Relaxed point defects in TiAl3 (I4/mmm)

Each is one defect in a periodic cell, named by the atoms that it adds and removes. Nearby atoms may have rearranged, and its site needn't be the most stable one. Unless it was free, the lattice is the bulk crystal's, which may come from another functional.

One interstitial H atom (Al6HTi2), relaxed in r2SCAN with the lattice free:
9
Lattice="1.9303 -1.9303 -4.2525 0 0 -8.5051 3.8623 3.8623 0" pbc="T T T"
H 3.828 3.819 -6.798
Al 1.937 -0.038 -6.421
Al 3.822 1.847 -6.421
Ti 1.896 1.888 -4.315
Al 3.828 3.819 -4.259
Al 1.901 -0.001 -2.168
Al 3.786 1.884 -2.168
Ti 3.828 3.819 -0.078
Al 1.896 1.888 -0.018

One interstitial B atom (Al48BTi16), relaxed in r2SCAN with the lattice free:
65
Lattice="7.6643 7.7156 0 -7.6643 0 -8.5564 -15.3287 15.4312 -17.1129" pbc="T T T"
Al -21.087 15.438 -23.585
Al -17.254 19.296 -23.562
Al -15.347 21.188 -23.565
Al -19.054 15.438 -21.41
Al -15.372 19.258 -21.41
Ti -13.422 21.077 -21.41
Al -15.344 13.517 -19.261
Al -13.422 15.438 -19.26
Al -11.501 17.36 -19.261
Al -13.422 19.27 -19.253
Al -9.59 19.296 -19.258
Al -11.497 21.188 -19.255
Ti -15.344 11.581 -17.132
Al -13.422 13.499 -17.133
Ti -11.512 15.438 -17.114
Al -9.59 17.366 -17.132
Ti -11.501 19.296 -17.132
Al -13.422 7.723 -15.003
Al -11.501 9.645 -15.002
Al -13.422 11.555 -15.01
Al -9.59 11.581 -15.005
Al -11.497 13.473 -15.008
Al -7.679 13.517 -15.002
Al -9.594 15.438 -14.999
Al -7.679 17.36 -15.002
Al -11.506 7.723 -12.853
Al -7.791 7.723 -12.853
Ti -9.595 9.662 -12.853
Ti -5.758 9.8 -12.853
Al -11.472 11.542 -12.853
Al -7.708 11.619 -12.853
Ti -9.585 13.499 -12.853
Ti -5.758 13.505 -12.853
Al -7.674 15.438 -12.853
Ti -5.758 17.372 -12.853
Al -7.683 5.757 -10.698
Al -9.586 7.723 -10.708
Al -5.758 7.723 -10.678
Al -7.683 9.688 -10.698
Al -3.833 9.688 -10.698
Al -5.758 11.606 -10.696
Al -1.926 11.581 -10.702
Al -3.836 13.517 -10.704
Ti -7.679 3.865 -8.575
Al -5.758 5.784 -8.573
Ti -7.668 7.723 -8.592
Ti -3.848 7.723 -8.592
Ti -0.004 7.723 -8.558
Al -5.758 9.662 -8.573
Al -1.926 9.651 -8.575
Ti -3.836 11.581 -8.575
Al -1.926 13.511 -8.575
Al -3.833 1.973 -6.452
Al -5.758 3.891 -6.454
Al -0.019 9.688 -6.452
Al -3.836 5.801 -6.446
Al -1.922 7.723 -6.443
Ti -1.921 1.946 -4.297
Al -3.808 3.904 -4.297
Ti -1.931 5.784 -4.297
B 1.906 7.723 -4.297
Al 5.735 7.723 -2.151
Al -0.015 1.929 -2.148
Al 1.906 1.946 -0.02
Al 5.739 5.795 -0.019

One interstitial N atom (Al48NTi16), relaxed in r2SCAN with the lattice free:
65
Lattice="7.6502 7.6908 0 -7.6502 0 -8.5475 -15.3005 15.3817 -17.0951" pbc="T T T"
Al -21.053 15.393 -23.609
Al -15.323 21.132 -23.554
Al -17.228 19.238 -23.537
Al -19.087 15.393 -21.402
Al -15.34 19.205 -21.399
Ti -13.403 21.094 -21.398
Al -17.228 11.547 -19.261
Al -15.322 13.475 -19.258
Al -13.403 15.393 -19.263
Al -11.483 17.31 -19.258
Al -13.403 19.216 -19.252
Al -11.482 21.131 -19.244
Al -13.403 9.64 -17.103
Ti -15.322 11.548 -17.125
Al -13.403 13.455 -17.149
Ti -11.5 15.393 -17.108
Al -13.403 17.33 -17.149
Al -9.577 17.31 -17.125
Ti -11.483 19.238 -17.125
Al -13.403 7.702 -14.988
Al -11.483 9.62 -14.993
Al -13.403 11.525 -14.998
Al -9.577 11.547 -14.989
Al -11.482 13.441 -15.006
Al -7.672 13.475 -14.993
Al -9.576 15.393 -14.997
Al -7.672 17.311 -14.993
Al -11.482 7.702 -12.851
Al -7.719 7.702 -12.854
Ti -9.562 9.621 -12.852
Ti -5.752 9.691 -12.851
Al -11.465 11.515 -12.851
Al -7.69 11.58 -12.851
Ti -9.593 13.473 -12.852
Ti -5.752 13.468 -12.852
Al -7.673 15.393 -12.851
Ti -5.752 17.318 -12.852
Al -9.577 3.856 -10.713
Al -7.673 5.75 -10.696
Al -9.578 7.702 -10.707
Al -7.673 9.654 -10.696
Al -3.831 9.654 -10.696
Al -5.752 11.569 -10.705
Al -3.832 13.475 -10.71
Al -5.752 7.702 -10.642
Ti -7.672 3.856 -8.578
Al -5.752 5.764 -8.555
Ti -7.655 7.702 -8.596
Ti -3.85 7.702 -8.596
Al -1.927 9.619 -8.578
Ti -3.833 11.548 -8.578
Al -1.927 13.476 -8.578
Al -3.832 1.963 -6.459
Al -5.752 3.878 -6.451
Al -0.023 9.654 -6.459
Al -3.833 5.784 -6.445
Al -1.929 7.702 -6.449
Ti -1.943 1.93 -4.304
Al -3.815 3.889 -4.304
Ti -1.912 5.782 -4.304
N 1.898 7.702 -4.299
Al -1.927 0.011 -2.159
Al -0.022 1.929 -2.163
Ti -0.005 0.011 -0.012
Al 5.723 5.785 -0.03

One interstitial O atom (Al48OTi16), relaxed in r2SCAN with the lattice free:
65
Lattice="7.6548 7.6548 0 -7.6548 0 -8.6046 -15.3097 15.3097 -17.2092" pbc="T T T"
Al -17.222 19.077 -23.739
Al -15.25 21.049 -23.739
Al -19.137 15.31 -21.522
Ti -13.394 17.221 -21.506
Al -15.293 19.12 -21.482
Al -17.222 11.47 -19.392
Al -15.297 13.394 -19.392
Al -17.222 15.318 -19.392
Al -13.396 15.312 -19.359
Al -15.303 17.219 -19.359
Al -11.485 17.223 -19.359
Al -13.392 19.13 -19.359
Al -11.491 21.049 -19.392
Al -9.567 21.049 -17.374
Ti -15.304 11.476 -17.221
Ti -11.481 11.479 -17.204
Al -13.388 13.394 -17.244
Al -9.567 13.394 -17.191
Ti -15.304 15.312 -17.221
Ti -11.481 15.308 -17.204
Ti -7.652 15.308 -17.204
Al -13.394 17.221 -17.21
Al -9.567 17.215 -17.244
Ti -11.485 19.131 -17.221
Al -11.491 9.566 -15.054
Al -9.567 11.465 -15.056
Al -11.496 13.394 -15.056
Al -7.638 13.394 -15.056
Al -9.567 15.323 -15.056
Al -5.739 15.318 -15.054
Al -7.643 17.221 -15.054
Al -5.739 19.125 -15.054
Al -7.638 7.668 -12.877
Ti -9.567 9.541 -12.921
Ti -5.739 9.566 -12.901
Al -11.483 11.478 -12.917
Al -7.651 11.478 -12.917
Al -3.841 11.465 -12.877
Ti -9.567 13.394 -12.92
Ti -5.714 13.394 -12.921
Al -7.651 15.31 -12.917
Al -3.841 15.323 -12.877
Ti -9.567 5.739 -12.792
Al -5.738 7.658 -10.754
Al -7.648 9.568 -10.754
Al -3.831 9.565 -10.754
Al -5.741 11.475 -10.754
Al -7.633 5.739 -10.716
Al -1.912 11.46 -10.716
Al -3.846 13.394 -10.716
Al -1.912 15.328 -10.716
Al -5.746 5.739 -8.639
Ti -3.83 7.657 -8.616
Al -5.739 9.566 -8.605
Al -1.912 9.573 -8.639
Ti 0.003 11.479 -8.6
Al -3.884 5.739 -6.53
Al -1.912 7.71 -6.53
Al -3.836 1.912 -6.449
Al 1.915 7.663 -6.449
Al 0.012 9.566 -6.449
Al 1.915 11.47 -6.449
O -1.912 5.739 -6.134
Ti -1.912 1.937 -4.316
Ti 1.89 5.739 -4.316

One interstitial F atom (Al48FTi16), relaxed in r2SCAN with the lattice free:
65
Lattice="-7.681 7.681 0.0061 -7.6868 -0.0125 -8.5831 -15.3918 -15.4055 -17.1723" pbc="T T T"
Al -26.887 -9.679 -23.603
Al -28.725 -7.768 -23.569
Al -22.949 -13.227 -23.507
Ti -24.984 -9.661 -21.461
Al -26.894 -7.747 -21.453
Al -19.219 -11.579 -21.449
Ti -21.142 -9.656 -21.447
Al -19.222 -9.655 -19.308
Al -24.989 -7.752 -19.336
Al -21.134 -7.729 -19.318
Al -23.046 -5.808 -19.336
Al -24.981 -3.868 -19.337
Al -17.351 -13.447 -17.355
Ti -23.033 -7.765 -17.27
Ti -19.241 -11.557 -17.189
Al -17.299 -9.653 -17.161
Ti -19.217 -7.731 -17.161
Al -17.29 -5.808 -17.152
Ti -23.055 -3.877 -17.169
Ti -23.052 -0.047 -17.157
Al -21.141 -5.799 -17.146
Al -15.375 -9.666 -15.022
Al -17.29 -7.735 -15.018
Al -19.197 -5.803 -15.019
Al -15.364 -5.808 -15.018
Al -17.295 -3.901 -15.019
Al -21.069 -3.841 -15.029
Al -19.257 -2.029 -15.029
Al -21.114 -0.043 -15.016
Al -15.372 -7.727 -12.893
Ti -17.288 -5.81 -12.876
Ti -13.45 -5.801 -12.878
Al -15.364 -3.891 -12.87
Al -11.531 -3.868 -12.871
Ti -17.288 -1.953 -12.883
Al -11.549 -7.713 -12.78
Al -15.363 -0.036 -12.77
Ti -17.312 1.913 -12.829
Al -9.614 -7.713 -10.701
Al -11.531 -5.785 -10.721
Al -13.449 -3.878 -10.733
Al -9.614 -3.868 -10.721
Al -15.365 -1.959 -10.717
Al -11.522 -1.95 -10.733
Al -13.44 -0.035 -10.717
Al -15.367 1.896 -10.695
Ti -11.523 -3.876 -8.588
Al -13.447 -1.952 -8.596
Al -9.613 -1.945 -8.563
Ti -11.535 -0.031 -8.586
Al -13.44 1.894 -8.572
Ti -15.362 3.812 -8.572
Al -13.441 5.741 -8.565
F -8.311 0.611 -6.859
Al -7.656 -2.048 -6.403
Al -11.51 1.911 -6.444
Al -13.426 3.796 -6.43
Al -9.611 3.811 -6.444
Al -9.878 -0.142 -6.335
Ti -5.761 -1.939 -4.303
Ti -5.759 1.902 -4.3
Al -7.68 3.844 -4.191
Al -3.857 1.908 -2.171
Al -5.751 3.83 -2.136
Al -7.677 5.741 -2.146
